Relaxed surfaces of MgF2 (Pbcn)

Miller indices refer to the conventional cell with roughly a = 4.6 Å, b = 5.6 Å, c = 5.1 Å. A slab's termination, or an adsorbate's site, needn't be the most stable one. Unless it was free, the lattice is the bulk crystal's, which may come from another functional.

A (110) slab (24 F and 12 Mg atoms), relaxed in r2SCAN:
36
Lattice="5.0449 0 0 0 7.2001 0 0 0 24.1128" pbc="T T F"
F 1.002 1.605 6.796
F 1.52 5.205 6.796
Mg 1.432 3.384 7.413
Mg 1.09 6.985 7.413
F 3.156 2.896 7.94
F 4.412 6.496 7.94
F 2.043 0.133 9.056
F 0.479 3.733 9.056
Mg 3.81 2.956 9.721
Mg 3.758 6.556 9.721
F 4.634 1.183 9.896
F 2.933 4.783 9.896
F 2.125 2.431 10.676
F 0.397 6.031 10.676
Mg 1.245 0.675 10.849
Mg 1.277 4.275 10.849
F 4.646 3.435 11.501
F 2.922 7.035 11.501
F 0.399 0.849 12.612
F 2.123 4.449 12.612
Mg 3.768 0.009 13.264
Mg 3.8 3.609 13.264
F 2.92 1.853 13.437
F 4.648 5.453 13.437
F 0.411 3.101 14.217
F 2.111 6.701 14.217
Mg 1.235 1.328 14.392
Mg 1.287 4.928 14.392
F 4.565 0.551 15.056
F 3.002 4.151 15.056
F 1.889 1.389 16.173
F 0.633 4.989 16.173
Mg 3.612 0.9 16.7
Mg 3.955 4.5 16.7
F 4.043 2.68 17.317
F 3.524 6.28 17.317

A (010) slab (16 F and 8 Mg atoms), relaxed in r2SCAN:
24
Lattice="4.5819 0 0 0 5.0449 0 0 0 24.1501" pbc="T T F"
F 1.16 2.712 7.149
F 3.422 4.855 7.149
Mg 2.291 1.261 7.605
Mg 0 3.784 8.332
F 1.05 0.357 8.703
F 3.532 2.165 8.703
F 1.064 2.921 9.919
F 3.518 4.647 9.919
Mg 0 1.261 10.197
Mg 2.291 3.784 11.186
F 1.237 0.412 11.45
F 3.344 2.11 11.45
F 1.237 2.935 12.7
F 3.344 4.633 12.7
Mg 2.291 1.261 12.964
Mg 0 3.784 13.953
F 1.064 0.398 14.231
F 3.518 2.124 14.231
F 1.05 2.88 15.447
F 3.532 4.688 15.447
Mg 0 1.261 15.818
Mg 2.291 3.784 16.545
F 1.16 0.19 17.001
F 3.422 2.333 17.001

A (111) slab (32 F and 16 Mg atoms), relaxed in r2SCAN:
48
Lattice="6.815 0 0 3.0805 6.5078 0 0 0 25.476" pbc="T T F"
F 5.432 1.013 7.242
F 2.737 0.684 7.549
F 3.663 5.299 7.692
F 7.473 4.882 8.148
Mg 4.034 1.951 8.161
Mg 5.492 5.428 8.159
F 5.457 3.381 8.339
Mg 9.004 6.184 8.519
Mg 7.352 2.975 8.744
F 2.52 2.969 8.993
F 7.228 1.127 9.289
F 4.571 0.817 9.674
F 5.359 5.629 10.091
F 2.683 5.402 10.36
F 7.333 3.579 10.606
Mg 0.913 0.292 11.011
Mg 2.489 3.561 10.98
F 4.435 3.17 11.149
F 2.385 1.576 11.356
Mg 4.338 1.178 11.562
Mg 5.863 4.455 11.588
F 6.29 1.191 11.993
F 7.209 5.841 12.184
F 4.525 5.62 12.549
F 2.29 3.86 12.927
F 6.421 3.639 13.292
F 4.26 1.781 13.483
Mg 6.212 1.794 13.914
Mg 7.767 5.025 13.888
F 1.349 1.396 14.12
F 9.195 6.31 14.327
Mg 2.822 2.681 14.465
Mg 4.326 5.919 14.496
F 6.297 5.901 14.87
F 4.132 4.078 15.116
F 8.271 3.851 15.385
F 5.979 2.155 15.802
F 3.322 1.845 16.187
F 1.215 0.003 16.483
Mg 6.278 6.505 16.732
Mg 4.626 3.296 16.957
F 8.173 6.099 17.137
Mg 6.515 1.021 17.315
Mg 8.138 4.052 17.317
F 6.157 4.598 17.328
F 3.152 4.181 17.784
F 7.812 2.288 17.927
F 5.118 1.959 18.234

A (001) slab (24 F and 12 Mg atoms), relaxed in r2SCAN:
36
Lattice="4.5819 0 0 0 5.5541 0 0 0 28.6249" pbc="T T F"
F 1.288 0.419 7.221
F 1.003 3.196 7.221
Mg 2.142 1.897 8.032
Mg 0.149 4.674 8.032
F 3.605 0.695 8.745
F 3.268 3.472 8.745
F 1.246 2.131 9.759
F 1.045 4.908 9.759
Mg 4.563 0.868 10.53
Mg 2.31 3.645 10.53
F 3.353 2.151 11.369
F 3.52 4.928 11.369
F 1.042 0.65 12.216
F 1.249 3.427 12.216
Mg 2.287 1.912 13.053
Mg 0.004 4.689 13.053
F 3.527 0.638 13.894
F 3.346 3.415 13.894
F 1.236 2.139 14.731
F 1.055 4.916 14.731
Mg 4.578 0.865 15.572
Mg 2.295 3.642 15.572
F 3.333 2.127 16.409
F 3.54 4.904 16.409
F 1.062 0.626 17.256
F 1.229 3.403 17.256
Mg 2.272 1.909 18.095
Mg 0.019 4.686 18.095
F 3.537 0.646 18.866
F 3.336 3.423 18.866
F 1.314 2.082 19.88
F 0.977 4.859 19.88
Mg 4.433 0.88 20.593
Mg 2.44 3.657 20.593
F 3.579 2.358 21.404
F 3.294 5.135 21.404

A (021) slab (40 F and 20 Mg atoms), relaxed in r2SCAN:
60
Lattice="4.5819 0 0 0 11.5174 0 0 0 25.7644" pbc="T T F"
F 3.873 4.798 7.071
F 3 10.557 7.071
F 3.576 1.946 7.227
F 3.297 7.705 7.227
Mg 2.421 0.617 7.919
Mg 4.452 6.375 7.919
Mg 4.506 3.342 8.13
Mg 2.367 9.101 8.13
F 1.28 2.033 8.768
F 1.101 4.951 8.754
F 1.01 7.792 8.768
F 1.19 10.71 8.754
F 3.347 0.646 9.655
F 3.343 3.508 9.7
F 3.526 6.405 9.655
F 3.53 9.267 9.7
Mg 2.263 5.062 10.312
Mg 0.028 10.821 10.312
Mg 2.285 2.04 10.587
Mg 0.006 7.798 10.587
F 1.214 3.593 11.201
F 1.077 9.352 11.201
F 1.057 0.688 11.293
F 1.234 6.447 11.293
F 3.312 5.07 12.046
F 3.56 10.829 12.046
F 3.522 2.151 12.121
F 3.351 7.91 12.121
Mg 4.569 3.727 12.733
Mg 2.304 9.485 12.733
Mg 0.013 0.693 13.031
Mg 2.278 6.452 13.031
F 1.06 2.269 13.644
F 1.231 8.027 13.644
F 1.021 5.108 13.719
F 1.27 10.867 13.719
F 3.524 3.731 14.471
F 3.348 9.49 14.471
F 3.368 0.826 14.563
F 3.505 6.585 14.563
Mg 2.297 2.38 15.177
Mg 4.576 8.138 15.177
Mg 4.554 5.116 15.453
Mg 2.319 10.875 15.453
F 1.239 0.911 16.065
F 1.235 3.773 16.11
F 1.052 6.67 16.065
F 1.056 9.532 16.11
F 3.301 2.387 16.996
F 3.392 5.227 17.01
F 3.571 8.145 16.996
F 3.48 10.986 17.01
Mg 0.076 1.077 17.634
Mg 2.215 6.836 17.634
Mg 2.161 3.803 17.846
Mg 0.13 9.562 17.846
F 1.006 2.473 18.537
F 1.285 8.232 18.537
F 1.582 5.38 18.693
F 0.709 11.139 18.693

A (221) slab (56 F and 28 Mg atoms), relaxed in r2SCAN:
84
Lattice="7.2001 0 0 -2.9157 10.6908 0 0 0 26.9013" pbc="T T F"
F 0.191 2.307 7.26
F 4.701 1.97 8.128
F -1.147 4.494 8.139
F 0.864 10.134 8.261
Mg 6.48 1.139 8.44
Mg 2.893 1.09 8.503
F 2.433 3.014 8.496
Mg 0.557 3.729 8.539
Mg 4.313 3.897 8.627
F 3.396 5.535 8.601
F 1.114 0.312 8.743
F 4.505 8.275 8.877
F -0.211 2.432 9.823
F 1.759 7.762 9.758
F 3.092 10.472 9.753
F 0.831 5.172 9.868
Mg 3.59 6.945 9.883
Mg -0.015 6.95 10.123
Mg 1.326 9.689 10.116
Mg -2.287 9.644 10.161
F -0.485 8.835 10.328
F 3.403 0.851 10.37
F 5.451 6.17 10.427
F 4.437 3.521 10.531
F 3.106 5.679 11.424
F 4.058 8.317 11.404
F 1.844 3.022 11.52
F 0.837 0.353 11.595
Mg 0.014 2.169 11.734
Mg 3.614 2.193 11.755
Mg 1.361 4.915 11.852
Mg 4.929 4.936 11.881
F -0.482 4.091 12.026
F 0.519 6.718 11.988
F 5.444 1.439 12.135
F 1.521 9.474 12.123
F 4.096 3.589 13.102
F 3.117 0.908 13.165
F -1.064 8.946 13.193
F 5.127 6.312 13.257
Mg 4.295 8.123 13.332
Mg 0.711 8.132 13.355
Mg 4.942 0.134 13.546
Mg 1.358 0.144 13.569
F 0.526 1.955 13.644
F 2.536 7.359 13.736
F 3.801 10.011 13.708
F 1.557 4.677 13.799
F 0.209 6.828 14.766
F 1.216 9.483 14.778
F 5.134 1.549 14.914
F -1.065 4.175 14.875
Mg 0.723 3.331 15.02
Mg 4.292 3.351 15.05
Mg 2.039 6.073 15.147
Mg -1.561 6.098 15.167
F 4.816 7.913 15.306
F 3.809 5.245 15.382
F 2.547 2.588 15.477
F -1.32 10.64 15.497
F 1.216 4.745 16.37
F 0.202 2.097 16.474
F 2.25 7.416 16.532
F 3.222 10.122 16.574
Mg -2.176 9.314 16.74
Mg 5.668 1.317 16.778
Mg 1.411 9.268 16.785
Mg 2.063 1.322 17.018
F 4.822 3.095 17.034
F 3.894 0.505 17.143
F -1.337 5.834 17.078
F -0.355 8.485 17.149
F -1.768 10.682 18.024
F 4.539 7.955 18.158
F 2.257 2.732 18.3
Mg 1.34 4.369 18.274
Mg 5.095 4.538 18.362
F 3.22 5.253 18.406
Mg 2.76 7.177 18.399
Mg -0.827 7.128 18.461
F 1.873 8.823 18.64
F -0.4 3.773 18.762
F 0.952 6.297 18.773
F 5.462 5.959 19.642
